Relaxed structures: P63/mmc Ti3SiC2(0001) on Imma MgB7(001)

8 cells of Ti3SiC2(0001) on 1 of MgB7(001), with [11-20] along [100]; the film is strained by −1.9% and −2.9% in the plane and +1.6% along its normal. The learned potential PET-MAD placed the film on the substrate, for up to three pairs of terminations. DFT then relaxed up to 6 Å on each side of the interface, with the rest of the substrate held and the rest of the film rigid, and the same atoms of each slab alone.

The interface (112 B, 32 C, 16 Mg, 16 Si and 48 Ti atoms), relaxed in r2SCAN+rVV10:
224
Lattice="5.9545 0 0 0 10.416 0 0 0 48" pbc="T T F"
Mg 4.224 2.604 7.335
B 2.976 0.795 7.938
B 2.973 4.412 7.935
B 2.128 5.84 8.105
B 3.811 5.856 8.103
B 2.132 9.782 8.102
B 3.813 9.765 8.104
Mg 0.066 7.788 8.195
B 0.018 1.772 8.566
B 0.018 3.437 8.566
B 1.458 0.854 8.849
B 4.506 0.82 8.869
B 1.456 4.353 8.852
B 4.503 4.387 8.872
B 2.967 6.96 9.176
B 2.97 8.664 9.176
B 2.972 1.749 9.463
B 2.972 3.457 9.462
B 1.463 6.008 9.688
B 4.486 6.025 9.688
B 1.463 9.613 9.685
B 4.486 9.598 9.688
B 5.952 6.729 10.26
B 5.952 8.891 10.254
B 2.047 0.68 10.592
B 3.905 0.677 10.596
B 2.049 4.525 10.593
B 3.904 4.53 10.598
Mg 0.053 2.602 10.712
B 2.976 6.04 10.737
B 2.977 9.583 10.738
Mg 1.499 7.813 11.34
Mg 4.457 7.813 11.348
B 0.001 6.072 11.93
B 0 9.551 11.926
B 0.939 0.661 12.028
B 5.013 0.662 12.026
B 0.94 4.546 12.028
B 5.014 4.545 12.026
Mg 2.977 2.604 12.253
B 2.977 6.684 12.416
B 2.977 8.94 12.416
B 1.471 6.022 12.988
B 4.483 6.022 12.988
B 1.471 9.601 12.988
B 4.483 9.601 12.988
B 0 1.733 13.151
B 0 3.475 13.151
B 0 6.941 13.548
B 0 8.683 13.548
B 1.471 0.815 13.711
B 4.483 0.815 13.711
B 1.471 4.394 13.711
B 4.484 4.394 13.711
B 2.977 1.476 14.283
B 2.977 3.732 14.283
Mg 2.977 7.812 14.446
B 0.927 5.874 14.671
B 5.027 5.874 14.671
B 0.927 9.75 14.671
B 5.027 9.75 14.671
B 0 0.861 14.776
B 0 4.347 14.776
Mg 1.489 2.604 15.373
Mg 4.466 2.604 15.373
B 2.977 0.861 15.969
B 2.977 4.347 15.969
B 2.05 5.874 16.074
B 3.904 5.874 16.074
B 2.05 9.75 16.074
B 3.904 9.75 16.074
Mg 0 7.812 16.299
B 0 1.476 16.462
B 0 3.732 16.462
B 1.506 0.815 17.034
B 4.448 0.815 17.034
B 1.506 4.394 17.034
B 4.448 4.394 17.034
B 2.977 6.941 17.198
B 2.977 8.683 17.198
B 2.977 1.733 17.594
B 2.977 3.475 17.594
B 1.506 6.022 17.757
B 4.448 6.022 17.757
B 1.506 9.601 17.757
B 4.448 9.601 17.757
B 0 6.684 18.329
B 0 8.94 18.329
Mg 0.228 2.601 18.484
B 2.053 0.679 18.728
B 3.895 0.684 18.727
B 2.05 4.532 18.737
B 3.894 4.526 18.732
B 2.975 6.06 18.808
B 2.979 9.565 18.799
Mg 1.485 7.811 19.404
Mg 4.46 7.81 19.38
B 5.946 6.041 19.998
B 5.953 9.583 19.98
B 0.931 0.672 20.171
B 5.019 0.676 20.175
B 0.926 4.543 20.195
B 5.009 4.535 20.19
B 2.973 6.672 20.45
B 2.982 8.963 20.428
Mg 3.327 2.608 20.579
B 1.494 9.579 21.038
B 4.483 9.604 21.041
B 4.466 6.029 21.063
B 1.483 6.056 21.073
B 5.917 1.695 21.347
B 5.907 3.516 21.357
B 5.946 6.963 21.537
B 0.004 8.668 21.514
B 1.539 0.676 21.923
B 4.459 0.732 21.984
B 1.52 4.544 21.965
B 4.44 4.482 22.008
Mg 3.35 7.873 22.302
B 3.034 1.426 22.65
B 3.013 3.786 22.692
B 5.055 6.038 22.736
B 0.899 6.071 22.746
B 0.925 9.569 22.695
B 5.106 9.595 22.72
Mg 1.246 2.593 22.921
B 5.936 0.724 22.952
B 5.912 4.475 22.97
Ti 5.714 7.757 24.636
Ti 4.265 -0.001 24.738
Ti 4.26 5.082 24.729
Ti 1.298 0.019 24.788
Ti 1.306 5.051 24.771
Ti 2.824 2.515 24.91
Ti 5.723 2.507 24.943
Ti 2.658 7.738 24.859
C 5.741 6.004 25.835
C 4.23 8.603 25.83
C 2.769 5.994 25.864
C 1.232 8.618 25.883
C 2.781 0.785 25.962
C 5.739 0.768 25.975
C 1.285 3.374 25.957
C 4.265 3.405 25.96
Ti 1.28 1.647 27.247
Ti 2.764 4.274 27.225
Ti 5.749 4.283 27.219
Ti 1.253 6.86 27.189
Ti 4.256 6.866 27.167
Ti 2.76 9.465 27.192
Ti 5.725 9.456 27.182
Ti 4.258 1.645 27.25
C 2.762 2.526 28.511
C 5.742 2.53 28.511
C 1.276 5.144 28.49
C 4.252 5.142 28.487
C 2.759 7.727 28.485
C 5.736 7.731 28.478
C 1.271 10.325 28.5
C 4.247 10.326 28.497
Ti 2.761 0.791 29.62
Ti 5.738 0.791 29.62
Ti 1.272 3.395 29.62
Ti 4.25 3.395 29.62
Ti 2.761 5.999 29.62
Ti 5.738 5.999 29.62
Ti 1.272 8.603 29.62
Ti 4.25 8.603 29.62
Si 1.276 1.669 31.672
Si 4.253 1.669 31.672
Si 2.765 4.273 31.672
Si 5.742 4.273 31.672
Si 1.276 6.877 31.672
Si 4.253 6.877 31.672
Si 2.765 9.481 31.672
Si 5.742 9.481 31.672
Ti 2.764 0.792 33.723
Ti 5.741 0.792 33.723
Ti 1.275 3.396 33.723
Ti 4.253 3.396 33.723
Ti 2.764 6 33.723
Ti 5.741 6 33.723
Ti 1.275 8.604 33.723
Ti 4.253 8.604 33.723
C 2.763 2.525 34.858
C 5.74 2.525 34.858
C 1.274 5.129 34.858
C 4.251 5.129 34.858
C 2.763 7.733 34.858
C 5.74 7.733 34.858
C 1.274 10.337 34.858
C 4.251 10.337 34.858
Ti 1.272 1.657 36.157
Ti 4.249 1.657 36.157
Ti 2.761 4.261 36.157
Ti 5.738 4.261 36.157
Ti 1.272 6.865 36.157
Ti 4.249 6.865 36.157
Ti 2.761 9.469 36.157
Ti 5.738 9.469 36.157
C 2.761 0.786 37.45
C 5.739 0.786 37.45
C 1.273 3.39 37.45
C 4.25 3.39 37.45
C 2.761 5.994 37.45
C 5.739 5.994 37.45
C 1.273 8.598 37.45
C 4.25 8.598 37.45
Ti 2.762 2.522 38.594
Ti 5.739 2.522 38.594
Ti 1.273 5.126 38.594
Ti 4.25 5.126 38.594
Ti 2.762 7.73 38.594
Ti 5.739 7.73 38.594
Ti 1.273 10.334 38.594
Ti 4.25 10.334 38.594
Si 1.264 1.652 40.716
Si 4.241 1.652 40.716
Si 2.753 4.256 40.716
Si 5.73 4.256 40.716
Si 1.264 6.86 40.716
Si 4.241 6.86 40.716
Si 2.753 9.464 40.716
Si 5.73 9.464 40.716

The strained slab of P63/mmc Ti3SiC2(0001) alone (32 C, 16 Si and 48 Ti atoms), relaxed in r2SCAN+rVV10:
96
Lattice="5.9545 0 0 0 10.416 0 0 0 30.24" pbc="T T F"
Ti 2.766 2.525 7.191
Ti 5.744 2.525 7.191
Ti 1.278 5.129 7.191
Ti 4.255 5.129 7.191
Ti 2.766 7.733 7.191
Ti 5.744 7.733 7.191
Ti 1.278 10.337 7.191
Ti 4.255 10.337 7.191
C 2.766 0.792 8.261
C 5.744 0.792 8.261
C 1.278 3.396 8.261
C 4.255 3.396 8.261
C 2.766 6 8.261
C 5.744 6 8.261
C 1.278 8.604 8.261
C 4.255 8.604 8.261
Ti 1.278 1.66 9.592
Ti 4.255 1.66 9.592
Ti 2.766 4.264 9.592
Ti 5.744 4.264 9.592
Ti 1.278 6.868 9.592
Ti 4.255 6.868 9.592
Ti 2.766 9.472 9.592
Ti 5.744 9.472 9.592
C 2.766 2.529 10.87
C 5.744 2.529 10.87
C 1.278 5.133 10.87
C 4.255 5.133 10.87
C 2.766 7.737 10.87
C 5.744 7.737 10.87
C 1.278 10.341 10.87
C 4.255 10.341 10.87
Ti 2.766 0.795 11.995
Ti 5.744 0.795 11.995
Ti 1.278 3.399 11.995
Ti 4.255 3.399 11.995
Ti 2.766 6.003 11.995
Ti 5.744 6.003 11.995
Ti 1.278 8.607 11.995
Ti 4.255 8.607 11.995
Si 1.281 1.673 14.046
Si 4.259 1.673 14.046
Si 2.77 4.277 14.046
Si 5.747 4.277 14.046
Si 1.281 6.88 14.046
Si 4.259 6.88 14.046
Si 2.77 9.484 14.046
Si 5.747 9.484 14.046
Ti 2.769 0.796 16.097
Ti 5.747 0.796 16.097
Ti 1.281 3.4 16.097
Ti 4.258 3.4 16.097
Ti 2.769 6.004 16.097
Ti 5.747 6.004 16.097
Ti 1.281 8.608 16.097
Ti 4.258 8.608 16.097
C 2.768 2.529 17.232
C 5.745 2.529 17.232
C 1.279 5.133 17.232
C 4.257 5.133 17.232
C 2.768 7.737 17.232
C 5.745 7.737 17.232
C 1.279 10.341 17.232
C 4.257 10.341 17.232
Ti 1.278 1.661 18.531
Ti 4.255 1.661 18.531
Ti 2.766 4.265 18.531
Ti 5.743 4.265 18.531
Ti 1.278 6.869 18.531
Ti 4.255 6.869 18.531
Ti 2.766 9.473 18.531
Ti 5.743 9.473 18.531
C 2.767 0.79 19.824
C 5.744 0.79 19.824
C 1.278 3.394 19.824
C 4.255 3.394 19.824
C 2.767 5.998 19.824
C 5.744 5.998 19.824
C 1.278 8.602 19.824
C 4.255 8.602 19.824
Ti 2.767 2.526 20.968
Ti 5.744 2.526 20.968
Ti 1.278 5.13 20.968
Ti 4.255 5.13 20.968
Ti 2.767 7.734 20.968
Ti 5.744 7.734 20.968
Ti 1.278 10.338 20.968
Ti 4.255 10.338 20.968
Si 1.269 1.656 23.09
Si 4.247 1.656 23.09
Si 2.758 4.26 23.09
Si 5.735 4.26 23.09
Si 1.269 6.864 23.09
Si 4.247 6.864 23.09
Si 2.758 9.468 23.09
Si 5.735 9.468 23.09

The interface (112 B, 32 C, 16 Mg, 16 Si and 48 Ti atoms), relaxed in r2SCAN+rVV10:
224
Lattice="5.9545 0 0 0 10.416 0 0 0 48" pbc="T T F"
Mg 4.224 2.604 7.44
B 2.976 0.795 8.043
B 2.973 4.412 8.04
B 2.128 5.84 8.21
B 3.811 5.856 8.208
B 2.132 9.782 8.207
B 3.813 9.765 8.209
Mg 0.066 7.788 8.3
B 0.018 1.772 8.671
B 0.018 3.437 8.671
B 4.506 0.82 8.974
B 1.458 0.854 8.954
B 1.456 4.353 8.957
B 4.503 4.387 8.977
B 2.967 6.96 9.281
B 2.97 8.664 9.281
B 2.972 1.749 9.568
B 2.972 3.457 9.567
B 1.463 6.008 9.793
B 4.486 6.025 9.793
B 1.463 9.613 9.79
B 4.486 9.598 9.793
B 5.952 6.729 10.365
B 5.952 8.891 10.359
B 2.047 0.68 10.697
B 3.905 0.677 10.701
B 2.049 4.525 10.698
B 3.904 4.53 10.703
Mg 0.053 2.602 10.817
B 2.976 6.04 10.842
B 2.977 9.583 10.843
Mg 1.499 7.813 11.445
Mg 4.457 7.813 11.453
B 0.001 6.072 12.034
B 0 9.551 12.031
B 0.939 0.661 12.133
B 5.013 0.662 12.131
B 0.94 4.546 12.133
B 5.014 4.545 12.131
Mg 2.977 2.604 12.358
B 2.977 6.684 12.521
B 2.977 8.94 12.521
B 1.471 6.022 13.093
B 4.483 6.022 13.093
B 1.471 9.601 13.093
B 4.483 9.601 13.093
B 0 1.733 13.256
B 0 3.475 13.256
B 0 6.941 13.653
B 0 8.683 13.653
B 1.471 0.815 13.816
B 4.483 0.815 13.816
B 1.471 4.394 13.816
B 4.484 4.394 13.816
B 2.977 1.476 14.388
B 2.977 3.732 14.388
Mg 2.977 7.812 14.551
B 0.927 5.874 14.776
B 5.027 5.874 14.776
B 0.927 9.75 14.776
B 5.027 9.75 14.776
B 0 0.861 14.881
B 0 4.347 14.881
Mg 1.489 2.604 15.478
Mg 4.466 2.604 15.478
B 2.977 0.861 16.074
B 2.977 4.347 16.074
B 2.05 5.874 16.179
B 3.904 5.874 16.179
B 2.05 9.75 16.179
B 3.904 9.75 16.179
Mg 0 7.812 16.404
B 0 1.476 16.567
B 0 3.732 16.567
B 1.506 0.815 17.139
B 4.448 0.815 17.139
B 1.506 4.394 17.139
B 4.448 4.394 17.139
B 2.977 6.941 17.303
B 2.977 8.683 17.303
B 2.977 1.733 17.699
B 2.977 3.475 17.699
B 1.506 6.022 17.862
B 4.448 6.022 17.862
B 1.506 9.601 17.862
B 4.448 9.601 17.862
B 0 6.684 18.434
B 0 8.94 18.434
Mg 0.074 2.607 18.6
B 2.053 0.679 18.832
B 3.902 0.678 18.827
B 2.053 4.528 18.831
B 3.901 4.529 18.826
B 2.976 6.063 18.917
B 2.976 9.561 18.915
Mg 1.483 7.81 19.521
Mg 4.471 7.809 19.525
B 0.001 6.034 20.101
B 0.001 9.588 20.102
B 0.938 0.702 20.28
B 5.013 0.692 20.27
B 0.938 4.506 20.276
B 5.012 4.514 20.264
Mg 3.094 2.593 20.553
B 2.975 6.666 20.58
B 2.976 8.96 20.571
B 1.482 6.011 21.168
B 4.468 6.012 21.162
B 1.486 9.613 21.168
B 4.467 9.611 21.165
B 5.938 1.732 21.444
B 5.938 3.474 21.442
B 5.954 6.947 21.649
B 0 8.675 21.645
B 1.5 0.785 22.015
B 4.45 0.795 21.999
B 1.496 4.419 22.011
B 4.447 4.41 21.991
Mg 2.953 7.865 22.545
B 3.016 3.661 22.647
B 3.018 1.53 22.661
B 0.885 5.941 22.804
B 5.058 5.951 22.799
B 0.886 9.677 22.808
B 5.062 9.671 22.805
B 5.922 0.774 22.978
B 5.916 4.433 22.974
Mg 1.295 2.601 23.547
Si 1.667 6.475 24.62
Si 4.303 6.523 24.627
Si 3.062 4.134 24.732
Si 4.518 9.028 24.692
Si 1.436 9.051 24.689
Si 3.078 1.079 24.757
Si 5.649 1.219 24.937
Si 5.61 3.998 24.924
Ti 5.939 7.85 26.642
Ti 2.969 7.859 26.681
Ti 1.473 0.083 26.781
Ti 4.439 0.054 26.82
Ti 1.462 5.199 26.802
Ti 4.452 5.222 26.843
Ti 0.007 2.65 26.948
Ti 2.97 2.654 26.852
C 1.48 6.982 27.862
C 4.449 7 27.886
C 2.952 9.573 27.899
C 5.943 9.573 27.886
C 1.489 1.778 27.963
C 4.453 1.782 27.968
C 2.962 4.388 27.965
C 5.937 4.399 28.006
Ti 2.964 0.894 29.236
Ti 5.944 0.89 29.247
Ti 2.96 6.133 29.205
Ti 5.943 6.139 29.206
Ti 1.473 8.713 29.185
Ti 4.453 8.709 29.192
Ti 1.482 3.52 29.257
Ti 4.449 3.519 29.258
C 1.476 0.039 30.511
C 4.453 0.039 30.511
C 2.964 2.643 30.511
C 5.941 2.643 30.511
C 1.476 5.247 30.511
C 4.453 5.247 30.511
C 2.964 7.851 30.511
C 5.941 7.851 30.511
Ti 1.476 1.774 31.643
Ti 4.453 1.774 31.643
Ti 2.964 4.378 31.643
Ti 5.941 4.378 31.643
Ti 1.476 6.981 31.643
Ti 4.453 6.981 31.643
Ti 2.964 9.585 31.643
Ti 5.941 9.585 31.643
Si 2.963 0.899 33.696
Si 5.94 0.899 33.696
Si 1.474 3.503 33.696
Si 4.452 3.503 33.696
Si 2.963 6.107 33.696
Si 5.94 6.107 33.696
Si 1.474 8.71 33.696
Si 4.452 8.71 33.696
Ti 1.473 1.773 35.75
Ti 4.45 1.773 35.75
Ti 2.962 4.377 35.75
Ti 5.939 4.377 35.75
Ti 1.473 6.981 35.75
Ti 4.45 6.981 35.75
Ti 2.962 9.585 35.75
Ti 5.939 9.585 35.75
C 1.474 0.039 36.875
C 4.451 0.039 36.875
C 2.962 2.643 36.875
C 5.939 2.643 36.875
C 1.474 5.247 36.875
C 4.451 5.247 36.875
C 2.962 7.851 36.875
C 5.939 7.851 36.875
Ti 2.961 0.909 38.169
Ti 5.939 0.909 38.169
Ti 1.473 3.513 38.169
Ti 4.45 3.513 38.169
Ti 2.961 6.117 38.169
Ti 5.939 6.117 38.169
Ti 1.473 8.721 38.169
Ti 4.45 8.721 38.169
C 1.472 1.776 39.494
C 4.449 1.776 39.494
C 2.961 4.38 39.494
C 5.938 4.38 39.494
C 1.472 6.984 39.494
C 4.449 6.984 39.494
C 2.961 9.588 39.494
C 5.938 9.588 39.494
Ti 1.471 0.043 40.594
Ti 4.449 0.043 40.594
Ti 2.96 2.647 40.594
Ti 5.937 2.647 40.594
Ti 1.471 5.251 40.594
Ti 4.449 5.251 40.594
Ti 2.96 7.855 40.594
Ti 5.937 7.855 40.594

The strained slab of P63/mmc Ti3SiC2(0001) alone (32 C, 16 Si and 48 Ti atoms), relaxed in r2SCAN+rVV10:
96
Lattice="5.9545 0 0 0 10.416 0 0 0 30.24" pbc="T T F"
Si 1.424 8.671 7.062
Si 3.154 10.358 7.104
Si 4.849 1.528 7.173
Si 4.375 3.78 7.247
Si 2 3.93 7.235
Si 2.292 6.42 7.2
Si 4.644 6.555 7.172
Si 4.986 8.85 7.155
Ti 3.016 2.655 9.336
Ti 5.947 2.672 9.272
Ti 0.012 7.798 9.346
Ti 2.998 7.851 9.325
Ti 1.517 10.406 9.314
Ti 4.501 0.039 9.393
Ti 4.444 5.243 9.377
Ti 1.493 5.257 9.421
C 1.502 1.763 10.38
C 4.491 1.781 10.475
C 0 4.376 10.461
C 2.969 4.367 10.497
C 1.515 6.984 10.496
C 4.468 6.981 10.488
C 0.033 9.566 10.455
C 2.989 9.587 10.462
Ti 0.018 0.908 11.75
Ti 2.986 0.908 11.757
Ti 1.491 3.492 11.759
Ti 4.477 3.501 11.763
Ti 0.005 6.108 11.776
Ti 2.987 6.114 11.779
Ti 1.502 8.712 11.759
Ti 4.48 8.715 11.767
C 1.498 0.032 13.047
C 4.475 0.032 13.047
C 0.009 2.636 13.047
C 2.987 2.636 13.047
C 1.498 5.24 13.047
C 4.475 5.24 13.047
C 0.009 7.844 13.047
C 2.987 7.844 13.047
Ti 1.498 1.767 14.18
Ti 4.475 1.767 14.18
Ti 0.009 4.371 14.18
Ti 2.987 4.371 14.18
Ti 1.498 6.975 14.18
Ti 4.475 6.975 14.18
Ti 0.009 9.579 14.18
Ti 2.987 9.579 14.18
Si 0.008 0.892 16.233
Si 2.985 0.892 16.233
Si 1.497 3.496 16.233
Si 4.474 3.496 16.233
Si 0.008 6.1 16.233
Si 2.985 6.1 16.233
Si 1.497 8.704 16.233
Si 4.474 8.704 16.233
Ti 1.496 1.767 18.286
Ti 4.473 1.767 18.286
Ti 0.007 4.37 18.286
Ti 2.984 4.37 18.286
Ti 1.496 6.974 18.286
Ti 4.473 6.974 18.286
Ti 0.007 9.579 18.286
Ti 2.984 9.579 18.286
C 1.496 0.032 19.411
C 4.473 0.032 19.411
C 0.007 2.636 19.411
C 2.985 2.636 19.411
C 1.496 5.24 19.411
C 4.473 5.24 19.411
C 0.007 7.844 19.411
C 2.985 7.844 19.411
Ti 0.006 0.902 20.705
Ti 2.984 0.902 20.705
Ti 1.495 3.506 20.705
Ti 4.472 3.506 20.705
Ti 0.006 6.11 20.705
Ti 2.984 6.11 20.705
Ti 1.495 8.714 20.705
Ti 4.472 8.714 20.705
C 1.494 1.769 22.03
C 4.472 1.769 22.03
C 0.006 4.373 22.03
C 2.983 4.373 22.03
C 1.494 6.977 22.03
C 4.472 6.977 22.03
C 0.006 9.581 22.03
C 2.983 9.581 22.03
Ti 1.494 0.036 23.13
Ti 4.471 0.036 23.13
Ti 0.005 2.64 23.13
Ti 2.982 2.64 23.13
Ti 1.494 5.244 23.13
Ti 4.471 5.244 23.13
Ti 0.005 7.848 23.13
Ti 2.982 7.848 23.13
